Relaxed structures: Fm-3m CrN(100) on P-4m2 AlInAs2(001) [zincblende (100)]

2 cells of CrN(100) on 2 of AlInAs2(001), with [011] along [110]; the film is strained by +1.6% and −1.9% in the plane and +0.2% along its normal. The learned potential PET-MAD placed the film on the substrate, for up to three pairs of terminations. DFT then relaxed up to 6 Å on each side of the interface, with the rest of the substrate held and the rest of the film rigid, and the same atoms of each slab alone.

The strained slab of Fm-3m CrN(100) alone (44 Cr and 44 N atoms), relaxed in r2SCAN+rVV10:
88
Lattice="4.1398 4.1398 0 -4.1398 4.1398 0 0 0 34.56" pbc="T T F"
N -2.049 2.062 6.938
N -4.119 4.132 6.938
N 0.021 4.132 6.938
N -2.049 6.202 6.938
Cr 0.039 2.044 6.992
Cr -2.031 4.114 6.992
Cr 2.109 4.114 6.992
Cr 0.039 6.184 6.992
Cr -0.044 0.057 8.989
Cr -2.114 2.127 8.989
N -0.065 2.148 8.967
Cr 2.026 2.127 8.989
N -2.135 4.218 8.967
Cr -0.044 4.197 8.989
N 2.005 4.218 8.967
N -0.065 6.288 8.967
N -0.128 0.141 11.069
N -2.198 2.211 11.069
Cr -0.126 2.209 11.068
N 1.942 2.211 11.069
Cr -2.196 4.279 11.068
N -0.128 4.281 11.069
Cr 1.944 4.279 11.068
Cr -0.126 6.349 11.068
Cr -0.202 0.214 13.126
Cr -2.272 2.284 13.126
N -0.202 2.284 13.126
Cr 1.868 2.284 13.126
N -2.272 4.354 13.126
Cr -0.202 4.354 13.126
N 1.868 4.354 13.126
N -0.202 6.424 13.126
N -0.277 0.289 15.203
N -2.347 2.359 15.203
Cr -0.277 2.359 15.203
N 1.793 2.359 15.203
Cr -2.347 4.429 15.203
N -0.277 4.429 15.203
Cr 1.793 4.429 15.203
Cr -0.277 6.499 15.203
Cr -0.352 0.364 17.28
Cr -2.422 2.434 17.28
N -0.352 2.434 17.28
Cr 1.718 2.434 17.28
N -2.422 4.504 17.28
Cr -0.352 4.504 17.28
N 1.718 4.504 17.28
N -0.352 6.574 17.28
N -0.427 0.439 19.357
N -2.497 2.509 19.357
Cr -0.427 2.509 19.357
N 1.643 2.509 19.357
Cr -2.497 4.579 19.357
N -0.427 4.579 19.357
Cr 1.643 4.579 19.357
Cr -0.427 6.649 19.357
Cr -0.501 0.514 21.434
Cr -2.571 2.584 21.434
N -0.502 2.584 21.434
Cr 1.568 2.584 21.434
N -2.571 4.654 21.434
Cr -0.501 4.654 21.434
N 1.568 4.654 21.434
N -0.502 6.724 21.434
N -0.576 0.589 23.511
N -2.646 2.659 23.511
Cr -0.577 2.659 23.511
N 1.493 2.659 23.511
Cr -2.646 4.729 23.511
N -0.576 4.729 23.511
Cr 1.493 4.729 23.511
Cr -0.577 6.799 23.511
Cr -0.651 0.664 25.588
Cr -2.721 2.734 25.588
N -0.651 2.734 25.588
Cr 1.418 2.734 25.588
N -2.721 4.804 25.588
Cr -0.652 4.804 25.588
N 1.418 4.804 25.588
N -0.651 6.874 25.588
N -0.726 0.739 27.664
N -2.796 2.809 27.664
Cr -0.726 2.809 27.664
N 1.344 2.809 27.664
Cr -2.796 4.879 27.664
N -0.726 4.879 27.664
Cr 1.343 4.879 27.664
Cr -0.726 6.949 27.664
